Relaxed structures: CaNbB4

Films of CaNbB4 with (11-20) faces were cut to different thicknesses. Each has the bulk's composition, and bare surfaces. The in-plane lattice was held at the bulk's, and all atoms relaxed.

CaNbB4 (P6/mmm), relaxed in r2SCAN+D3(BJ):
{"group": "P6/mmm", "cell": {"a": 3.096, "c": 7.449}, "sites": [["B", "4h", "1/3", "2/3", 0.2756], ["Ca", "1a", 0, 0, 0], ["Nb", "1b", 0, 0, 0.5]]}

The (11-20) surface of CaNbB4 (P6/mmm), 4.6 Å film, relaxed in r2SCAN:
18
Lattice="7.4901 0 0 0 5.3847 0 0 0 16.096" pbc="T T F"
Ca 0 2.692 6.048
B 2.119 0.832 6.593
B 5.371 0.832 6.593
Nb 3.745 2.692 6.58
B 2.119 4.553 6.593
B 5.371 4.553 6.593
Ca 0 0 8.048
Nb 3.745 0 8.048
B 2.072 1.798 8.048
B 5.418 1.798 8.048
B 2.072 3.587 8.048
B 5.418 3.587 8.048
B 2.119 0.832 9.503
B 5.371 0.832 9.503
Nb 3.745 2.692 9.516
B 2.119 4.553 9.503
B 5.371 4.553 9.503
Ca 0 2.692 10.048

The (11-20) surface of CaNbB4 (P6/mmm), 4.6 Å film, relaxed in PBEsol:
18
Lattice="7.4121 0 0 0 5.3622 0 0 0 16.096" pbc="T T F"
Ca 0 2.681 6.081
B 2.092 0.832 6.597
B 5.32 0.832 6.597
Nb 3.706 2.681 6.589
B 2.092 4.53 6.597
B 5.32 4.53 6.597
Ca 0 0 8.048
Nb 3.706 0 8.048
B 2.047 1.791 8.048
B 5.365 1.791 8.048
B 2.047 3.571 8.048
B 5.365 3.571 8.048
B 2.092 0.832 9.499
B 5.32 0.832 9.499
Nb 3.706 2.681 9.507
B 2.092 4.53 9.499
B 5.32 4.53 9.499
Ca 0 2.681 10.015

The (11-20) surface of CaNbB4 (P6/mmm), 4.6 Å film, relaxed in r2SCAN+D3(BJ):
18
Lattice="7.4487 0 0 0 5.3625 0 0 0 16.096" pbc="T T F"
Ca 0 2.681 6.046
B 2.103 0.83 6.591
B 5.346 0.83 6.591
Nb 3.724 2.681 6.578
B 2.103 4.532 6.591
B 5.346 4.532 6.591
Ca 0 0 8.048
Nb 3.724 0 8.048
B 2.055 1.791 8.048
B 5.394 1.791 8.048
B 2.055 3.571 8.048
B 5.394 3.571 8.048
B 2.103 0.83 9.505
B 5.346 0.83 9.505
Nb 3.724 2.681 9.518
B 2.103 4.532 9.505
B 5.346 4.532 9.505
Ca 0 2.681 10.05

The (11-20) surface of CaNbB4 (P6/mmm), 6.2 Å film, relaxed in r2SCAN:
24
Lattice="7.4901 0 0 0 5.3847 0 0 0 17.644" pbc="T T F"
Ca 0 2.692 5.997
Nb 3.745 2.692 6.473
B 2.149 0.833 6.587
B 5.341 0.833 6.587
B 2.149 4.551 6.587
B 5.341 4.551 6.587
Ca 0 0 7.962
B 2.077 1.804 8.01
B 5.413 1.804 8.01
B 2.077 3.581 8.01
B 5.413 3.581 8.01
Nb 3.745 0 8.104
Nb 3.745 2.692 9.54
B 2.077 0.889 9.634
B 5.413 0.889 9.634
B 2.077 4.496 9.634
B 5.413 4.496 9.634
Ca 0 2.692 9.682
B 2.149 1.859 11.057
B 5.341 1.859 11.057
B 2.149 3.526 11.057
B 5.341 3.526 11.057
Nb 3.745 0 11.171
Ca 0 0 11.647

The (11-20) surface of CaNbB4 (P6/mmm), 6.2 Å film, relaxed in PBEsol:
24
Lattice="7.4121 0 0 0 5.3622 0 0 0 17.644" pbc="T T F"
Ca 0 2.681 6.038
Nb 3.706 2.681 6.494
B 2.133 0.834 6.589
B 5.28 0.834 6.589
B 2.133 4.528 6.589
B 5.28 4.528 6.589
Ca 0 0 7.966
B 2.052 1.794 8.019
B 5.36 1.794 8.019
B 2.052 3.568 8.019
B 5.36 3.568 8.019
Nb 3.706 0 8.113
Nb 3.706 2.681 9.531
B 2.052 0.887 9.625
B 5.36 0.887 9.625
B 2.052 4.475 9.625
B 5.36 4.475 9.625
Ca 0 2.681 9.678
Nb 3.706 0 11.15
B 2.133 1.847 11.055
B 5.28 1.847 11.055
B 2.133 3.515 11.055
B 5.28 3.515 11.055
Ca 0 0 11.606

The (11-20) surface of CaNbB4 (P6/mmm), 6.2 Å film, relaxed in r2SCAN+D3(BJ):
24
Lattice="7.4487 0 0 0 5.3625 0 0 0 17.644" pbc="T T F"
Ca 0 2.681 5.999
Nb 3.724 2.681 6.471
B 2.134 0.832 6.585
B 5.315 0.832 6.585
B 2.134 4.531 6.585
B 5.315 4.531 6.585
Ca 0 0 7.967
B 2.062 1.796 8.011
B 5.387 1.796 8.011
B 2.062 3.566 8.011
B 5.387 3.566 8.011
Nb 3.724 0 8.107
Nb 3.724 2.681 9.537
B 2.062 0.885 9.633
B 5.387 0.885 9.633
B 2.062 4.477 9.633
B 5.387 4.477 9.633
Ca 0 2.681 9.677
B 2.134 1.85 11.059
B 5.315 1.85 11.059
B 2.134 3.513 11.059
B 5.315 3.513 11.059
Nb 3.724 0 11.173
Ca 0 0 11.645

The (11-20) surface of CaNbB4 (P6/mmm), 7.7 Å film, relaxed in r2SCAN:
30
Lattice="7.4901 0 0 0 5.3847 0 0 0 19.1919" pbc="T T F"
Ca 0 2.692 5.969
B 2.123 0.826 6.574
B 5.368 0.826 6.574
Nb 3.745 2.692 6.577
B 2.123 4.558 6.574
B 5.368 4.558 6.574
Ca 0 0 7.888
Nb 3.745 0 8.012
B 2.082 1.8 8.034
B 5.408 1.8 8.034
B 2.082 3.585 8.034
B 5.408 3.585 8.034
B 2.08 0.888 9.596
B 5.41 0.888 9.596
Ca 0 2.692 9.596
Nb 3.745 2.692 9.596
B 2.08 4.497 9.596
B 5.41 4.497 9.596
Nb 3.745 0 11.18
B 2.082 1.8 11.158
B 5.408 1.8 11.158
B 2.082 3.585 11.158
B 5.408 3.585 11.158
Ca 0 0 11.304
B 2.123 0.826 12.618
B 5.368 0.826 12.618
Nb 3.745 2.692 12.615
B 2.123 4.558 12.618
B 5.368 4.558 12.618
Ca 0 2.692 13.223

The (11-20) surface of CaNbB4 (P6/mmm), 7.7 Å film, relaxed in PBEsol:
30
Lattice="7.4121 0 0 0 5.3622 0 0 0 19.1919" pbc="T T F"
Ca 0 2.681 6.015
B 2.102 0.827 6.582
B 5.31 0.827 6.582
Nb 3.706 2.681 6.59
B 2.102 4.535 6.582
B 5.31 4.535 6.582
Ca 0 0 7.903
Nb 3.706 0 8.03
B 2.06 1.793 8.041
B 5.352 1.793 8.041
B 2.06 3.569 8.041
B 5.352 3.569 8.041
B 2.055 0.886 9.596
B 5.357 0.886 9.596
Ca 0 2.681 9.596
Nb 3.706 2.681 9.596
B 2.055 4.477 9.596
B 5.357 4.477 9.596
Nb 3.706 0 11.162
B 2.06 1.793 11.151
B 5.352 1.793 11.151
B 2.06 3.569 11.151
B 5.352 3.569 11.151
Ca 0 0 11.289
B 2.102 0.827 12.61
B 5.31 0.827 12.61
Nb 3.706 2.681 12.601
B 2.102 4.535 12.61
B 5.31 4.535 12.61
Ca 0 2.681 13.177

The (11-20) surface of CaNbB4 (P6/mmm), 7.7 Å film, relaxed in r2SCAN+D3(BJ):
30
Lattice="7.4487 0 0 0 5.3625 0 0 0 19.1919" pbc="T T F"
Ca 0 2.681 5.974
B 2.109 0.826 6.574
B 5.339 0.826 6.574
Nb 3.724 2.681 6.574
B 2.109 4.537 6.574
B 5.339 4.537 6.574
Ca 0 0 7.896
Nb 3.724 0 8.02
B 2.067 1.792 8.036
B 5.382 1.792 8.036
B 2.067 3.57 8.036
B 5.382 3.57 8.036
B 2.063 0.885 9.596
B 5.386 0.885 9.596
Ca 0 2.681 9.596
Nb 3.724 2.681 9.596
B 2.063 4.477 9.596
B 5.386 4.477 9.596
Nb 3.724 0 11.172
B 2.067 1.792 11.156
B 5.382 1.792 11.156
B 2.067 3.57 11.156
B 5.382 3.57 11.156
Ca 0 0 11.296
B 2.109 0.826 12.618
B 5.339 0.826 12.618
Nb 3.724 2.681 12.618
B 2.109 4.537 12.618
B 5.339 4.537 12.618
Ca 0 2.681 13.218

The (11-20) surface of CaNbB4 (P6/mmm), 9.3 Å film, relaxed in r2SCAN:
36
Lattice="7.4901 0 0 0 5.3847 0 0 0 20.7399" pbc="T T F"
Ca 0 2.692 5.927
Nb 3.745 2.692 6.526
B 2.156 0.835 6.555
B 5.334 0.835 6.555
B 2.156 4.55 6.555
B 5.334 4.55 6.555
Ca 0 0 7.849
B 2.095 1.799 8.02
B 5.395 1.799 8.02
B 2.095 3.586 8.02
B 5.395 3.586 8.02
Nb 3.745 0 8.088
Ca 0 2.692 9.522
B 2.068 0.898 9.604
B 5.422 0.898 9.604
Nb 3.745 2.692 9.557
B 2.068 4.487 9.604
B 5.422 4.487 9.604
B 2.068 1.795 11.136
B 5.422 1.795 11.136
B 2.068 3.59 11.136
B 5.422 3.59 11.136
Ca 0 0 11.218
Nb 3.745 0 11.183
B 2.095 0.893 12.72
B 5.395 0.893 12.72
Nb 3.745 2.692 12.652
B 2.095 4.491 12.72
B 5.395 4.491 12.72
Ca 0 2.692 12.891
Nb 3.745 0 14.214
B 2.156 1.858 14.185
B 5.334 1.858 14.185
B 2.156 3.527 14.185
B 5.334 3.527 14.185
Ca 0 0 14.813

The (11-20) surface of CaNbB4 (P6/mmm), 9.3 Å film, relaxed in PBEsol:
36
Lattice="7.4121 0 0 0 5.3622 0 0 0 20.7399" pbc="T T F"
Ca 0 2.681 5.984
B 2.137 0.835 6.567
B 5.276 0.835 6.567
Nb 3.706 2.681 6.551
B 2.137 4.527 6.567
B 5.276 4.527 6.567
Ca 0 0 7.865
B 2.072 1.791 8.032
B 5.341 1.791 8.032
B 2.072 3.571 8.032
B 5.341 3.571 8.032
Nb 3.706 0 8.105
Ca 0 2.681 9.53
B 2.044 0.895 9.605
B 5.368 0.895 9.605
Nb 3.706 2.681 9.564
B 2.044 4.467 9.605
B 5.368 4.467 9.605
B 2.044 1.786 11.135
B 5.368 1.786 11.135
B 2.044 3.576 11.135
B 5.368 3.576 11.135
Ca 0 0 11.21
Nb 3.706 0 11.176
Nb 3.706 2.681 12.635
B 2.072 0.89 12.708
B 5.341 0.89 12.708
B 2.072 4.472 12.708
B 5.341 4.472 12.708
Ca 0 2.681 12.875
Nb 3.706 0 14.189
B 2.137 1.846 14.172
B 5.276 1.846 14.172
B 2.137 3.516 14.172
B 5.276 3.516 14.172
Ca 0 0 14.756

The (11-20) surface of CaNbB4 (P6/mmm), 9.3 Å film, relaxed in r2SCAN+D3(BJ):
36
Lattice="7.4487 0 0 0 5.3625 0 0 0 20.7399" pbc="T T F"
Ca 0 2.681 5.941
Nb 3.724 2.681 6.531
B 2.14 0.833 6.56
B 5.309 0.833 6.56
B 2.14 4.53 6.56
B 5.309 4.53 6.56
Ca 0 0 7.863
B 2.078 1.792 8.025
B 5.371 1.792 8.025
B 2.078 3.571 8.025
B 5.371 3.571 8.025
Nb 3.724 0 8.094
Ca 0 2.681 9.526
B 2.051 0.894 9.605
B 5.397 0.894 9.605
Nb 3.724 2.681 9.56
B 2.051 4.469 9.605
B 5.397 4.469 9.605
B 2.051 1.787 11.134
B 5.397 1.787 11.134
B 2.051 3.575 11.134
B 5.397 3.575 11.134
Ca 0 0 11.214
Nb 3.724 0 11.18
Nb 3.724 2.681 12.646
B 2.078 0.889 12.715
B 5.371 0.889 12.715
B 2.078 4.473 12.715
B 5.371 4.473 12.715
Ca 0 2.681 12.877
Nb 3.724 0 14.209
B 2.14 1.848 14.18
B 5.309 1.848 14.18
B 2.14 3.514 14.18
B 5.309 3.514 14.18
Ca 0 0 14.799
